Relaxed structures: R-3m Bi4Se3(0001) on Pm-3m LaAlO3(110)

5 cells of Bi4Se3(0001) on 4 of LaAlO3(110), with [10-10] along [001]; the film is strained by +2.0% and −0.1% in the plane and −1.4% along its normal. The learned potential PET-MAD placed the film on the substrate, for up to three pairs of terminations. DFT then relaxed up to 6 Å on each side of the interface, with the rest of the substrate held and the rest of the film rigid, and the same atoms of each slab alone.

The interface (28 Al, 20 Bi, 28 La, 84 O and 15 Se atoms), relaxed in r2SCAN+rVV10:
175
Lattice="-7.5497 0 0 -3.7748 -10.6769 0 0 0 44.8" pbc="T T F"
O -9.436 -6.353 6.661
O -5.662 -6.353 6.661
O -5.662 -1.015 6.661
O -1.887 -1.015 6.661
O -7.549 -8.148 7.562
O -3.774 -8.148 7.562
La -7.549 -5.402 7.626
La -3.774 -5.402 7.626
O -7.549 -2.81 7.562
O -3.774 -2.81 7.562
La -7.549 -0.063 7.626
La -3.774 -0.063 7.626
Al -9.435 -7.852 7.735
Al -5.661 -7.852 7.735
Al -5.661 -2.514 7.735
Al -1.886 -2.514 7.735
O -9.435 -9.399 8.87
O -5.661 -9.399 8.87
O -5.661 -4.06 8.87
O -1.886 -4.06 8.87
O -9.437 -6.782 9.187
O -5.662 -6.782 9.187
O -5.662 -1.443 9.187
O -1.887 -1.443 9.187
Al -9.436 -10.673 10.345
O -7.549 -10.658 10.345
Al -5.661 -10.673 10.345
O -3.775 -10.658 10.345
O -7.549 -5.319 10.345
Al -5.661 -5.335 10.345
O -3.775 -5.319 10.345
Al -1.887 -5.335 10.345
La -7.551 -8.03 10.371
La -3.777 -8.03 10.371
La -7.551 -2.691 10.371
La -3.777 -2.691 10.371
O -9.436 -9.297 11.639
O -5.662 -9.297 11.639
O -5.662 -3.958 11.639
O -1.887 -3.958 11.639
O -9.435 -6.613 11.753
O -5.66 -6.613 11.753
O -5.66 -1.274 11.753
O -1.885 -1.274 11.753
Al -9.437 -8.008 13.021
O -7.55 -8.008 13.021
Al -5.662 -8.008 13.021
O -3.775 -8.008 13.021
La -7.55 -5.338 13.021
La -3.775 -5.338 13.021
O -7.55 -2.669 13.021
Al -5.662 -2.669 13.021
O -3.775 -2.669 13.021
Al -1.887 -2.669 13.021
La -3.775 0 13.021
La 0 0 13.021
O -9.437 -9.342 14.356
O -5.662 -9.342 14.356
O -9.437 -6.673 14.356
O -5.662 -6.673 14.356
O -5.662 -4.004 14.356
O -1.887 -4.004 14.356
O -5.662 -1.335 14.356
O -1.887 -1.335 14.356
La -7.55 -8.008 15.69
La -3.775 -8.008 15.69
O -7.55 -5.338 15.69
Al -5.662 -5.338 15.69
O -3.775 -5.338 15.69
Al -1.887 -5.338 15.69
La -7.55 -2.669 15.69
La -3.775 -2.669 15.69
Al -5.662 0 15.69
O -3.775 0 15.69
Al -1.887 0 15.69
O 0 0 15.69
O -9.437 -9.342 17.025
O -5.662 -9.342 17.025
O -9.437 -6.673 17.025
O -5.662 -6.673 17.025
O -5.662 -4.004 17.025
O -1.887 -4.004 17.025
O -5.662 -1.335 17.025
O -1.887 -1.335 17.025
Al -9.437 -8.008 18.36
O -7.55 -8.008 18.36
Al -5.662 -8.008 18.36
O -3.775 -8.008 18.36
La -7.55 -5.338 18.36
La -3.775 -5.338 18.36
O -7.55 -2.669 18.36
Al -5.662 -2.669 18.36
O -3.775 -2.669 18.36
Al -1.887 -2.669 18.36
La -3.775 0 18.36
La 0 0 18.36
O -9.434 -6.604 19.628
O -5.666 -6.602 19.625
O -5.669 -1.265 19.627
O -1.882 -1.265 19.627
O -9.438 -9.285 19.762
O -5.663 -9.284 19.763
O -5.652 -3.946 19.762
O -1.899 -3.946 19.762
O -7.551 -10.661 21.043
La -7.551 -8.037 21.015
La -3.775 -8.027 21.029
O -7.551 -5.29 21.039
Al -5.662 -5.339 21.045
Al -1.889 -5.339 21.046
La -7.55 -2.689 21.016
La -3.776 -2.696 21.029
Al -5.665 0 21.047
Al -1.887 0 21.047
O -3.776 -10.641 21.051
O -3.775 -5.335 21.054
O -9.4 -6.791 22.196
O -5.702 -6.795 22.188
O -5.675 -1.454 22.193
O -1.877 -1.455 22.193
O -9.429 -9.421 22.548
O -5.674 -9.423 22.547
O -5.654 -4.083 22.544
O -1.898 -4.082 22.545
Al -9.429 -7.861 23.643
Al -5.673 -7.859 23.636
Al -5.664 -2.522 23.639
Al -1.888 -2.523 23.639
O -3.778 -8.107 23.73
O -7.55 -8.151 23.817
La -7.554 -5.387 23.761
La -3.775 -5.39 23.82
O -7.55 -2.818 23.781
O -3.778 -2.769 23.766
La -3.777 -0.056 23.797
La -7.553 -0.042 23.796
O -9.441 -6.402 24.742
O -5.661 -6.394 24.728
O -5.685 -1.059 24.738
O -1.867 -1.067 24.739
Bi -3.653 -8.701 27.245
Bi -7.443 -2.297 27.236
Bi -7.451 -6.571 27.296
Bi -3.65 -4.388 27.325
Bi -3.655 -0.115 27.369
Bi -4.931 -6.573 28.949
Bi -8.748 -8.665 29.028
Bi -8.689 -4.41 29.009
Bi -4.974 -2.275 28.984
Bi -1.117 -0.159 28.982
Se -6.195 -8.695 31.484
Se -2.426 -6.552 31.488
Se -6.192 -4.427 31.483
Se -2.422 -2.288 31.485
Se -6.194 -0.149 31.487
Bi -3.691 -8.692 32.981
Bi -7.466 -6.557 32.981
Bi -3.691 -4.421 32.981
Bi -7.466 -2.286 32.981
Bi -3.692 -0.15 32.981
Se -8.745 -8.688 34.783
Se -4.97 -6.553 34.783
Se -8.745 -4.417 34.783
Se -4.97 -2.282 34.783
Se -1.195 -0.147 34.783
Bi -6.245 -8.683 36.657
Bi -2.47 -6.548 36.657
Bi -6.245 -4.412 36.657
Bi -2.47 -2.277 36.657
Bi -6.245 -0.141 36.657
Se -3.741 -8.683 38.095
Se -7.516 -6.548 38.095
Se -3.741 -4.413 38.095
Se -7.516 -2.277 38.095
Se -3.741 -0.142 38.095

The strained slab of R-3m Bi4Se3(0001) alone (20 Bi and 15 Se atoms), relaxed in r2SCAN+rVV10:
35
Lattice="-7.5497 0 0 -3.7748 -10.6769 0 0 0 24" pbc="T T F"
Bi -3.673 -8.684 6.605
Bi -7.448 -6.549 6.605
Bi -3.673 -4.414 6.605
Bi -7.448 -2.278 6.605
Bi -3.673 -0.143 6.605
Bi -8.72 -8.685 8.302
Bi -4.945 -6.55 8.302
Bi -8.72 -4.415 8.302
Bi -4.945 -2.279 8.302
Bi -1.17 -0.144 8.302
Se -6.226 -8.691 10.817
Se -2.451 -6.555 10.817
Se -6.226 -4.42 10.817
Se -2.451 -2.285 10.817
Se -6.226 -0.149 10.817
Bi -3.724 -8.691 12.314
Bi -7.498 -6.555 12.314
Bi -3.724 -4.42 12.314
Bi -7.498 -2.284 12.314
Bi -3.724 -0.149 12.314
Se -8.777 -8.687 14.115
Se -5.002 -6.551 14.115
Se -8.777 -4.416 14.115
Se -5.002 -2.281 14.115
Se -1.227 -0.145 14.115
Bi -6.277 -8.682 15.99
Bi -2.503 -6.546 15.99
Bi -6.277 -4.411 15.99
Bi -2.503 -2.276 15.99
Bi -6.277 -0.14 15.99
Se -3.773 -8.682 17.428
Se -7.548 -6.546 17.428
Se -3.773 -4.411 17.428
Se -7.548 -2.276 17.428
Se -3.773 -0.14 17.428

The interface (28 Al, 20 Bi, 28 La, 84 O and 15 Se atoms), relaxed in r2SCAN+rVV10:
175
Lattice="-7.5497 0 0 -3.7748 -10.6769 0 0 0 44.8" pbc="T T F"
O -9.436 -6.353 6.801
O -5.662 -6.353 6.801
O -5.662 -1.015 6.801
O -1.887 -1.015 6.801
O -7.549 -8.148 7.701
O -3.774 -8.148 7.701
O -7.549 -2.81 7.701
O -3.774 -2.81 7.701
La -7.549 -5.402 7.765
La -3.774 -5.402 7.765
La -7.549 -0.063 7.765
La -3.774 -0.063 7.765
Al -9.435 -7.852 7.874
Al -5.661 -7.852 7.874
Al -5.661 -2.514 7.874
Al -1.886 -2.514 7.874
O -9.435 -9.399 9.009
O -5.661 -9.399 9.009
O -5.661 -4.06 9.009
O -1.886 -4.06 9.009
O -9.437 -6.782 9.327
O -5.662 -6.782 9.327
O -5.662 -1.443 9.327
O -1.887 -1.443 9.327
Al -9.436 -10.673 10.484
O -7.549 -10.658 10.485
Al -5.661 -10.673 10.484
O -3.775 -10.658 10.485
La -7.551 -8.03 10.51
La -3.777 -8.03 10.51
O -7.549 -5.319 10.485
Al -5.661 -5.335 10.484
O -3.775 -5.319 10.485
Al -1.887 -5.335 10.484
La -7.551 -2.691 10.51
La -3.777 -2.691 10.51
O -9.436 -9.297 11.778
O -5.662 -9.297 11.778
O -5.662 -3.958 11.778
O -1.887 -3.958 11.778
O -9.435 -6.613 11.893
O -5.66 -6.613 11.893
O -5.66 -1.274 11.893
O -1.885 -1.274 11.893
Al -9.437 -8.008 13.161
O -7.55 -8.008 13.161
Al -5.662 -8.008 13.161
O -3.775 -8.008 13.161
La -7.55 -5.338 13.161
La -3.775 -5.338 13.161
O -7.55 -2.669 13.161
Al -5.662 -2.669 13.161
O -3.775 -2.669 13.161
Al -1.887 -2.669 13.161
La -3.775 0 13.161
La 0 0 13.161
O -9.437 -9.342 14.495
O -5.662 -9.342 14.495
O -9.437 -6.673 14.495
O -5.662 -6.673 14.495
O -5.662 -4.004 14.495
O -1.887 -4.004 14.495
O -5.662 -1.335 14.495
O -1.887 -1.335 14.495
La -7.55 -8.008 15.83
La -3.775 -8.008 15.83
O -7.55 -5.338 15.83
Al -5.662 -5.338 15.83
O -3.775 -5.338 15.83
Al -1.887 -5.338 15.83
La -7.55 -2.669 15.83
La -3.775 -2.669 15.83
Al -5.662 0 15.83
O -3.775 0 15.83
Al -1.887 0 15.83
O 0 0 15.83
O -9.437 -9.342 17.165
O -5.662 -9.342 17.165
O -9.437 -6.673 17.165
O -5.662 -6.673 17.165
O -5.662 -4.004 17.165
O -1.887 -4.004 17.165
O -5.662 -1.335 17.165
O -1.887 -1.335 17.165
Al -9.437 -8.008 18.499
O -7.55 -8.008 18.499
Al -5.662 -8.008 18.499
O -3.775 -8.008 18.499
La -7.55 -5.338 18.499
La -3.775 -5.338 18.499
O -7.55 -2.669 18.499
Al -5.662 -2.669 18.499
O -3.775 -2.669 18.499
Al -1.887 -2.669 18.499
La -3.775 0 18.499
La 0 0 18.499
O -9.445 -6.603 19.767
O -5.654 -6.604 19.768
O -5.665 -1.267 19.77
O -1.885 -1.264 19.765
O -9.423 -9.284 19.903
O -5.676 -9.284 19.904
O -5.66 -3.946 19.904
O -1.889 -3.945 19.905
O -3.774 -10.625 21.176
La -7.549 -8.032 21.164
La -3.775 -8.031 21.156
O -7.549 -5.326 21.178
Al -5.662 -5.339 21.188
O -3.775 -5.299 21.199
Al -1.887 -5.339 21.187
La -7.548 -2.702 21.152
La -3.775 -2.687 21.165
Al -5.663 0 21.186
O -3.775 -0.001 21.2
Al -1.886 -0.001 21.185
O -9.447 -6.792 22.333
O -5.651 -6.793 22.333
O -5.71 -1.45 22.338
O -1.839 -1.457 22.327
O -9.428 -9.423 22.687
O -5.67 -9.425 22.687
O -5.683 -4.084 22.69
O -1.865 -4.087 22.69
Al -9.441 -7.862 23.774
Al -5.657 -7.86 23.776
O -3.773 -2.776 23.847
Al -5.667 -2.523 23.779
Al -1.881 -2.522 23.772
O -3.775 -8.163 23.911
O -7.548 -8.106 23.909
La -7.549 -5.397 23.947
La -3.771 -5.381 23.931
La -7.547 -0.064 23.914
La -3.774 -0.042 23.948
O -7.55 -2.809 23.975
O -9.462 -6.408 24.878
O -5.635 -6.399 24.876
O -5.636 -1.068 24.884
O -1.909 -1.058 24.864
Se -3.77 -3.47 27.127
Se -7.546 -9.715 27.173
Se -3.797 -7.712 27.207
Se -7.597 -1.188 27.244
Se -7.556 -5.385 27.258
Bi -5.091 -1.224 28.528
Bi -8.881 -7.616 28.602
Bi -5.052 -5.5 28.634
Bi -5.052 -9.755 28.718
Bi -1.315 -3.333 28.692
Se -10.051 -9.784 30.453
Se -6.349 -7.618 30.543
Se -2.549 -5.502 30.511
Se -6.306 -3.342 30.479
Se -2.595 -1.226 30.554
Bi -7.591 -9.763 32.335
Bi -3.816 -7.628 32.335
Bi -7.591 -5.492 32.335
Bi -3.816 -3.357 32.335
Bi -7.591 -1.222 32.335
Se -5.095 -9.761 33.815
Se -8.87 -7.626 33.815
Se -5.095 -5.491 33.815
Se -1.32 -3.355 33.815
Se -5.095 -1.22 33.815
Bi -10.169 -9.764 36.354
Bi -6.394 -7.629 36.354
Bi -2.619 -5.494 36.354
Bi -6.394 -3.358 36.354
Bi -2.619 -1.223 36.354
Bi -7.671 -9.764 38.079
Bi -3.896 -7.628 38.079
Bi -7.671 -5.493 38.079
Bi -3.896 -3.358 38.079
Bi -7.671 -1.222 38.079

The strained slab of R-3m Bi4Se3(0001) alone (20 Bi and 15 Se atoms), relaxed in r2SCAN+rVV10:
35
Lattice="-7.5497 0 0 -3.7748 -10.6769 0 0 0 24" pbc="T T F"
Se -7.546 -9.765 6.57
Se -3.772 -7.629 6.57
Se -7.546 -5.494 6.57
Se -3.772 -3.358 6.57
Se -7.546 -1.223 6.57
Bi -5.037 -9.762 8.008
Bi -8.812 -7.627 8.008
Bi -5.037 -5.492 8.008
Bi -1.262 -3.356 8.008
Bi -5.037 -1.221 8.008
Se -10.096 -9.763 9.884
Se -6.321 -7.628 9.884
Se -2.546 -5.492 9.884
Se -6.321 -3.357 9.884
Se -2.546 -1.222 9.884
Bi -7.593 -9.763 11.685
Bi -3.818 -7.628 11.685
Bi -7.593 -5.492 11.685
Bi -3.818 -3.357 11.685
Bi -7.593 -1.222 11.685
Se -5.097 -9.762 13.165
Se -8.871 -7.626 13.165
Se -5.097 -5.491 13.165
Se -1.322 -3.356 13.165
Se -5.097 -1.22 13.165
Bi -10.17 -9.765 15.705
Bi -6.396 -7.629 15.705
Bi -2.621 -5.494 15.705
Bi -6.396 -3.358 15.705
Bi -2.621 -1.223 15.705
Bi -7.673 -9.764 17.43
Bi -3.898 -7.629 17.43
Bi -7.673 -5.493 17.43
Bi -3.898 -3.358 17.43
Bi -7.673 -1.222 17.43
